Relaxed structures: Li2MgGeSe3S

In Li2MgGeSe3S, every Ge atom was replaced by Si, Sn or Pb. Each began in the structure of Li2MgGeSe3S, and the atoms and the lattice relaxed within its symmetry.

Li2MgGeSe3S (P1), relaxed in N12 (VASP):
8
Lattice="-2.923 2.9314 5.4438 2.8719 -2.911 5.4061 2.9312 2.9191 -5.433" pbc="T T T"
Se 4.302 1.373 -1.417
Se 1.305 1.585 1.35
Li 2.96 -0.042 2.62
Ge -0.037 2.972 2.703
Se -1.406 1.6 4.037
Mg 0.033 0.067 5.456
Li 2.8 2.861 5.496
S 1.539 1.352 6.846

Li2MgGeSe3S (P1), relaxed in LDA (GPAW):
8
Lattice="-2.8893 2.8991 5.409 2.8386 -2.8856 5.3751 2.8953 2.8916 -5.402" pbc="T T T"
Se 4.288 1.355 -1.405
Se 1.286 1.538 1.337
Li 2.91 -0.029 2.604
Ge -0.034 2.938 2.69
Se -1.416 1.578 4.017
Mg 0.031 0.054 5.419
Li 2.772 2.827 5.456
S 1.516 1.366 6.803

Li2MgGeSe3S (P1), relaxed in TPSS (VASP):
8
Lattice="-2.9591 2.9671 5.5273 2.9063 -2.9463 5.4883 2.9676 2.9547 -5.5162" pbc="T T T"
Se 4.364 1.388 -1.439
Se 1.32 1.593 1.374
Li 2.989 -0.039 2.666
Ge -0.036 3.006 2.746
Se -1.431 1.617 4.099
Mg 0.031 0.063 5.54
Li 2.84 2.899 5.573
S 1.555 1.385 6.946

Li2MgGeSe3S (P1), relaxed in B3LYP (our DFT code):
8
Lattice="-2.9692 2.9727 5.5901 2.916 -2.9496 5.5494 2.9748 2.9552 -5.5777" pbc="T T T"
Se 4.354 1.389 -1.458
Se 1.328 1.605 1.4
Li 3 -0.045 2.709
Ge -0.039 3.009 2.773
Se -1.422 1.62 4.141
Mg 0.026 0.064 5.602
Li 2.851 2.91 5.628
S 1.562 1.373 7.023

Li2MgGeSe3S (P1), relaxed in optB88-vdW (SIESTA):
8
Lattice="-2.9616 2.9674 5.5846 2.9087 -2.9424 5.543 2.9688 2.9496 -5.5712" pbc="T T T"
Se 4.393 1.397 -1.443
Se 1.335 1.559 1.386
Li 2.985 -0.034 2.7
Ge -0.039 3.005 2.774
Se -1.461 1.602 4.15
Mg 0.026 0.06 5.597
Li 2.851 2.905 5.619
S 1.547 1.415 7.006

Li2MgSiSe3S (P1), relaxed in PBEsol (our DFT code):
8
Lattice="-2.9185 2.9275 5.3653 2.8552 -2.8947 5.3151 2.9299 2.906 -5.3481" pbc="T T T"
Se 4.267 1.319 -1.434
Se 1.255 1.603 1.37
Li 2.938 -0.029 2.589
Si -0.042 2.969 2.657
Se -1.381 1.647 3.943
Mg 0.023 0.059 5.368
Li 2.804 2.864 5.406
S 1.571 1.341 6.771

Li2MgSiSe3S (P1), relaxed in N12 (VASP):
8
Lattice="-2.9114 2.9188 5.343 2.8511 -2.8858 5.2944 2.9215 2.8958 -5.3257" pbc="T T T"
Se 4.232 1.318 -1.429
Se 1.255 1.619 1.367
Li 2.941 -0.038 2.578
Si -0.044 2.961 2.643
Se -1.358 1.641 3.924
Mg 0.026 0.065 5.349
Li 2.793 2.854 5.387
S 1.57 1.311 6.746

Li2MgSiSe3S (P1), relaxed in B3LYP (our DFT code):
8
Lattice="-2.9558 2.9594 5.4945 2.893 -2.9246 5.443 2.9622 2.9309 -5.476" pbc="T T T"
Se 4.282 1.334 -1.47
Se 1.276 1.64 1.414
Li 2.977 -0.04 2.669
Si -0.047 2.997 2.716
Se -1.373 1.659 4.033
Mg 0.019 0.062 5.499
Li 2.84 2.9 5.524
S 1.592 1.328 6.931

Li2MgSiSe3S (P1), relaxed in HSE06 (VASP):
8
Lattice="-2.9283 2.9337 5.407 2.8648 -2.8984 5.3551 2.9374 2.9075 -5.3883" pbc="T T T"
Se 4.253 1.318 -1.449
Se 1.26 1.621 1.391
Li 2.945 -0.033 2.621
Si -0.046 2.973 2.673
Se -1.366 1.649 3.967
Mg 0.021 0.06 5.411
Li 2.817 2.875 5.438
S 1.58 1.326 6.823

Li2MgSiSe3S (P1), relaxed in optB88-vdW (SIESTA):
8
Lattice="-2.9474 2.9517 5.4734 2.8846 -2.9152 5.4209 2.9586 2.9262 -5.4539" pbc="T T T"
Se 4.32 1.342 -1.458
Se 1.282 1.594 1.4
Li 2.964 -0.027 2.652
Si -0.045 2.993 2.709
Se -1.409 1.645 4.028
Mg 0.02 0.057 5.479
Li 2.84 2.896 5.501
S 1.579 1.369 6.897

Li2MgSnSe3S (P1), relaxed in PBEsol (our DFT code):
8
Lattice="-2.9372 2.9509 5.6853 2.9041 -2.9485 5.6652 2.9407 2.9521 -5.6837" pbc="T T T"
Se 1.406 1.49 1.367
Li 2.979 -0.041 2.741
Sn -0.027 2.986 2.837
Se 1.494 -1.479 4.261
Se -1.514 1.519 4.275
Mg 0.032 0.059 5.703
Li 2.823 2.888 5.74
S 1.48 1.445 7.102

Li2MgSnSe3S (P1), relaxed in N12 (VASP):
8
Lattice="-2.9395 2.9486 5.6662 2.9072 -2.9445 5.6456 2.9438 2.9488 -5.6637" pbc="T T T"
Se 1.414 1.51 1.362
Li 2.991 -0.053 2.728
Sn -0.027 2.984 2.826
Se 1.468 -1.469 4.249
Se -1.496 1.515 4.259
Mg 0.032 0.07 5.689
Li 2.821 2.887 5.724
S 1.483 1.421 7.075

Li2MgSnSe3S (P1), relaxed in B3LYP (our DFT code):
8
Lattice="-2.9918 2.9953 5.8 2.9571 -2.9884 5.7766 2.9953 2.9919 -5.7961" pbc="T T T"
Se 1.439 1.538 1.406
Li 3.035 -0.051 2.811
Sn -0.031 3.029 2.887
Se 1.478 -1.496 4.342
Se -1.508 1.538 4.355
Mg 0.03 0.064 5.822
Li 2.881 2.938 5.845
S 1.505 1.447 7.24

Li2MgSnSe3S (P1), relaxed in HSE06 (VASP):
8
Lattice="-2.9547 2.9606 5.7195 2.9198 -2.9545 5.6964 2.9589 2.9587 -5.716" pbc="T T T"
Se 1.415 1.515 1.39
Li 2.994 -0.045 2.768
Sn -0.031 2.995 2.847
Se 1.468 -1.486 4.277
Se -1.496 1.526 4.29
Mg 0.029 0.06 5.739
Li 2.847 2.904 5.765
S 1.493 1.433 7.146

Li2MgSnSe3S (P1), relaxed in optB88-vdW (SIESTA):
8
Lattice="-2.9715 2.9801 5.801 2.9402 -2.9759 5.7806 2.9767 2.9811 -5.7985" pbc="T T T"
Se 1.431 4.495 -1.428
Se 1.444 1.481 1.394
Li 3.012 -0.04 2.809
Sn -0.029 3.017 2.892
Se 1.526 -1.477 4.357
Mg 0.03 0.057 5.823
Li 2.868 2.927 5.845
S 1.485 1.484 7.232

Li2MgPbSe3S (P1), relaxed in PBEsol (our DFT code):
8
Lattice="-2.941 2.9619 5.7816 2.9104 -2.9693 5.7675 2.943 2.9715 -5.7853" pbc="T T T"
Se 1.376 4.44 -1.4
Se 1.448 1.453 1.341
Li 2.981 -0.041 2.775
Pb -0.02 2.998 2.898
Se 1.561 -1.437 4.379
Mg 0.036 0.059 5.803
Li 2.817 2.89 5.842
S 1.435 1.49 7.192

Li2MgPbSe3S (P1), relaxed in N12 (VASP):
8
Lattice="-2.9473 2.9626 5.7658 2.9211 -2.9661 5.752 2.9506 2.9695 -5.7675" pbc="T T T"
Se 1.4 4.433 -1.391
Se 1.461 1.474 1.334
Li 3.002 -0.05 2.765
Pb -0.02 2.996 2.889
Se 1.538 -1.427 4.368
Mg 0.042 0.071 5.793
Li 2.82 2.893 5.832
S 1.44 1.47 7.17

Li2MgPbSe3S (P1), relaxed in LDA (GPAW):
8
Lattice="-2.8999 2.9216 5.7251 2.8711 -2.931 5.713 2.9004 2.9318 -5.7298" pbc="T T T"
Se 1.347 4.376 -1.386
Se 1.43 1.423 1.327
Li 2.936 -0.037 2.749
Pb -0.019 2.957 2.871
Se 1.552 -1.415 4.338
Mg 0.036 0.055 5.746
Li 2.778 2.851 5.783
S 1.413 1.475 7.123

Li2MgPbSe3S (P1), relaxed in TPSS (VASP):
8
Lattice="-2.9805 2.9952 5.8547 2.9535 -3.0011 5.8417 2.9829 3.0038 -5.8577" pbc="T T T"
Se 1.408 4.481 -1.416
Se 1.478 1.479 1.361
Li 3.027 -0.049 2.815
Pb -0.02 3.029 2.934
Se 1.563 -1.447 4.436
Mg 0.039 0.065 5.883
Li 2.861 2.927 5.913
S 1.453 1.503 7.277

Li2MgPbSe3S (P1), relaxed in B3LYP (our DFT code):
8
Lattice="-3.0033 3.0086 5.8961 2.9753 -3.0101 5.8803 3.0065 3.0134 -5.8967" pbc="T T T"
Se 1.444 4.504 -1.431
Se 1.493 1.501 1.385
Li 3.053 -0.054 2.848
Pb -0.023 3.04 2.946
Se 1.541 -1.455 4.458
Mg 0.035 0.067 5.925
Li 2.889 2.949 5.948
S 1.469 1.495 7.328

Li2MgPbSe3S (P1), relaxed in HSE06 (VASP):
8
Lattice="-2.9625 2.9705 5.8097 2.9324 -2.9723 5.793 2.9666 2.9765 -5.8105" pbc="T T T"
Se 1.42 4.458 -1.418
Se 1.461 1.48 1.371
Li 3.006 -0.048 2.803
Pb -0.024 3.003 2.904
Se 1.525 -1.447 4.385
Mg 0.033 0.063 5.836
Li 2.85 2.912 5.861
S 1.459 1.476 7.23

Li2MgPbSe3S (P1), relaxed in optB88-vdW (SIESTA):
8
Lattice="-2.9797 2.9946 5.9077 2.9512 -2.9987 5.8929 2.9844 3.0035 -5.9097" pbc="T T T"
Se 1.379 4.462 -1.417
Se 1.498 1.442 1.367
Li 3.019 -0.04 2.85
Pb -0.023 3.033 2.957
Se 1.599 -1.431 4.488
Mg 0.036 0.059 5.933
Li 2.868 2.933 5.959
S 1.434 1.539 7.328

Li2MgSiSe3S (P1), held on the lattice of Li2MgGeSe3S, relaxed in r2SCAN (our DFT code):
8
Lattice="-2.9428 2.9501 5.4887 2.8922 -2.9271 5.4499 2.9491 2.9334 -5.4766" pbc="T T T"
Se 4.265 1.328 -1.472
Se 1.271 1.643 1.415
Li 2.969 -0.038 2.67
Si -0.044 2.99 2.714
Se -1.357 1.657 4.029
Mg 0.026 0.056 5.498
Li 2.838 2.89 5.525
S 1.6 1.31 6.939

Li2MgSiSe3S (P1), held on the lattice of Li2MgGeSe3S, relaxed in PBEsol (our DFT code):
8
Lattice="-2.9283 2.9381 5.4525 2.8738 -2.9192 5.4138 2.9368 2.9277 -5.4426" pbc="T T T"
Se 4.269 1.326 -1.463
Se 1.262 1.622 1.398
Li 2.955 -0.036 2.642
Si -0.042 2.981 2.697
Se -1.37 1.653 4.004
Mg 0.026 0.055 5.46
Li 2.816 2.873 5.496
S 1.586 1.322 6.894

Li2MgSiSe3S (P1), held on the lattice of Li2MgGeSe3S, relaxed in N12 (VASP):
8
Lattice="-2.9231 2.9315 5.4437 2.8722 -2.911 5.4061 2.9312 2.9191 -5.4329" pbc="T T T"
Se 4.235 1.326 -1.462
Se 1.263 1.642 1.399
Li 2.96 -0.045 2.64
Si -0.044 2.976 2.69
Se -1.345 1.648 3.993
Mg 0.03 0.062 5.454
Li 2.81 2.866 5.49
S 1.587 1.293 6.887

Li2MgSiSe3S (P1), held on the lattice of Li2MgGeSe3S, relaxed in B3LYP (our DFT code):
8
Lattice="-2.9692 2.9729 5.5898 2.9165 -2.9493 5.5491 2.9748 2.9548 -5.5772" pbc="T T T"
Se 4.29 1.343 -1.502
Se 1.285 1.663 1.444
Li 2.999 -0.045 2.727
Si -0.046 3.013 2.761
Se -1.361 1.667 4.098
Mg 0.024 0.059 5.599
Li 2.861 2.915 5.622
S 1.611 1.311 7.066

Li2MgSiSe3S (P1), held on the lattice of Li2MgGeSe3S, relaxed in HSE06 (VASP):
8
Lattice="-2.9396 2.9451 5.5011 2.8853 -2.9214 5.4597 2.9468 2.9286 -5.4885" pbc="T T T"
Se 4.256 1.326 -1.48
Se 1.268 1.642 1.422
Li 2.964 -0.039 2.677
Si -0.045 2.986 2.718
Se -1.354 1.656 4.032
Mg 0.024 0.056 5.51
Li 2.833 2.887 5.535
S 1.596 1.307 6.956

Li2MgSiSe3S (P1), held on the lattice of Li2MgGeSe3S, relaxed in optB88-vdW (SIESTA):
8
Lattice="-2.9621 2.9675 5.585 2.9093 -2.942 5.5432 2.9688 2.9487 -5.5714" pbc="T T T"
Se 4.325 1.347 -1.491
Se 1.29 1.619 1.435
Li 2.983 -0.033 2.718
Si -0.045 3.009 2.762
Se -1.397 1.654 4.105
Mg 0.024 0.055 5.595
Li 2.858 2.908 5.615
S 1.598 1.351 7.053
